Relaxed structures: P21/c LaTaO4(100) on F-43m SiGe(110)

1 cell of LaTaO4(100) on 2 of SiGe(110), with [010] along [001]; the film is strained by +0.3% and −0.5% in the plane and +0.2% along its normal. The learned potential PET-MAD placed the film on the substrate, for up to three pairs of terminations. DFT then relaxed up to 6 Å on each side of the interface, with the rest of the substrate held and the rest of the film rigid, and the same atoms of each slab alone.

The strained slab of P21/c LaTaO4(100) alone (12 La, 48 O and 12 Ta atoms), relaxed in r2SCAN+rVV10:
72
Lattice="0 5.5305 0 -7.8213 0 0 0 0 33.6" pbc="T T F"
O -6.042 0.923 6.505
O -2.13 3.759 6.503
O -1.857 1.012 6.822
O -5.768 3.668 6.825
La -3.908 2.266 7.099
La -0.002 2.417 7.099
Ta -2.037 5.021 7.942
Ta -5.948 5.192 7.94
O -0.078 4.685 8.022
O -3.989 5.526 8.022
O -6.495 1.407 8.957
O -2.575 3.272 8.951
O -1.781 0.509 9.672
O -5.692 4.177 9.677
O -4.254 1.875 10.539
Ta -2.248 2.242 10.581
Ta -6.158 2.443 10.578
O -0.344 2.806 10.551
O -2.516 3.674 11.844
O -6.403 1.025 11.861
La -0.421 4.998 11.908
La -4.337 5.217 11.896
O -2.214 1.046 12.177
O -6.131 3.639 12.177
O -4.472 0.872 13.94
O -0.551 3.805 13.936
La -2.348 2.227 14.228
La -6.262 2.45 14.212
O -0.279 0.887 14.26
O -4.163 3.779 14.263
O -6.338 4.643 15.54
Ta -4.375 5.19 15.542
O -2.436 0.034 15.556
Ta -0.454 5.016 15.551
O -4.95 1.411 16.404
O -1.021 3.261 16.395
O -0.223 0.501 17.197
O -4.157 4.177 17.199
O -2.737 1.893 18.053
Ta -0.795 2.255 18.061
Ta -4.714 2.426 18.053
O -6.655 2.802 18.062
O -4.89 1.025 19.346
O -1.003 3.674 19.329
La -6.729 4.998 19.392
La -2.823 5.217 19.38
O -0.701 1.046 19.662
O -4.618 3.639 19.662
O -2.958 0.872 21.425
O -6.859 3.805 21.421
O -6.587 0.887 21.745
La -0.834 2.227 21.713
La -4.748 2.45 21.697
O -2.649 3.779 21.748
O -0.917 0.035 23.046
O -4.826 4.641 23.03
Ta -6.84 5.002 23.026
Ta -2.929 5.201 23.021
O -3.393 1.4 23.927
O -7.302 3.269 23.922
O -6.497 0.505 24.645
O -2.595 4.166 24.646
O -1.191 1.923 25.577
O -5.103 2.754 25.581
Ta -7.068 2.257 25.66
Ta -3.158 2.415 25.658
La -5.195 5.034 26.507
La -1.286 5.168 26.5
O -3.32 0.896 26.779
O -7.232 3.778 26.774
O -6.965 0.994 27.095
O -3.055 3.68 27.096
